Relaxed crystal structures

KOsO4 (I41/a), relaxed in r2SCAN:
{"group": "I4_1/a", "origin": 2, "cell": {"a": 5.716, "c": 12.474}, "sites": [["K", "4a", 0, 0.25, 0.125], ["Os", "4b", 0, 0.25, 0.625], ["O", "16f", 0.1313, 0.0239, 0.6971]]}

Sr7Os4O19 (C2/m), relaxed in r2SCAN:
{"group": "C2/m", "cell": {"a": 13.65, "b": 5.572, "c": 10.391, "beta": 98.66}, "sites": [["Sr", "2a", 0, 0, 0], ["Sr", "4i", 0.0833, 0, 0.6675], ["Sr", "4i", 0.2935, 0, 0.9115], ["Sr", "4i", 0.3607, 0, 0.5448], ["Os", "4i", 0.1695, 0, 0.2824], ["Os", "4i", 0.4654, 0, 0.1772], ["O", "2b", 0, 0.5, 0], ["O", "4i", 0.1029, 0, 0.4315], ["O", "4i", 0.1982, 0, 0.1176], ["O", "4i", 0.4535, 0, 0.3554], ["O", "8j", 0.0709, 0.254, 0.2158], ["O", "8j", 0.1263, 0.254, 0.8752], ["O", "8j", 0.2427, 0.2613, 0.6515]]}

LiOsO3 (R3c), relaxed in r2SCAN:
{"group": "R3c", "cell": {"a": 5.045, "c": 13.333}, "sites": [["Li", "6a", 0, 0, 0], ["Os", "6a", 0, 0, 0.2136], ["O", "18b", 0.0393, 0.3381, 0.2937]]}

GaOsO4 (I41md), relaxed in r2SCAN:
{"group": "I4_1md", "cell": {"a": 6.43, "c": 6.071}, "sites": [["Ga", "4a", 0, 0, 0], ["Os", "4a", 0, 0, 0.4895], ["O", "8b", 0, 0.1966, 0.2496], ["O", "8b", 0, 0.1942, 0.7396]]}

Na3Os4O12 (Im-3), relaxed in r2SCAN:
{"group": "Im-3", "cell": {"a": 7.557}, "sites": [["Na", "6b", 0, 0.5, 0.5], ["Os", "8c", 0.25, 0.25, 0.25], ["O", "24g", 0, 0.2192, 0.2832]]}
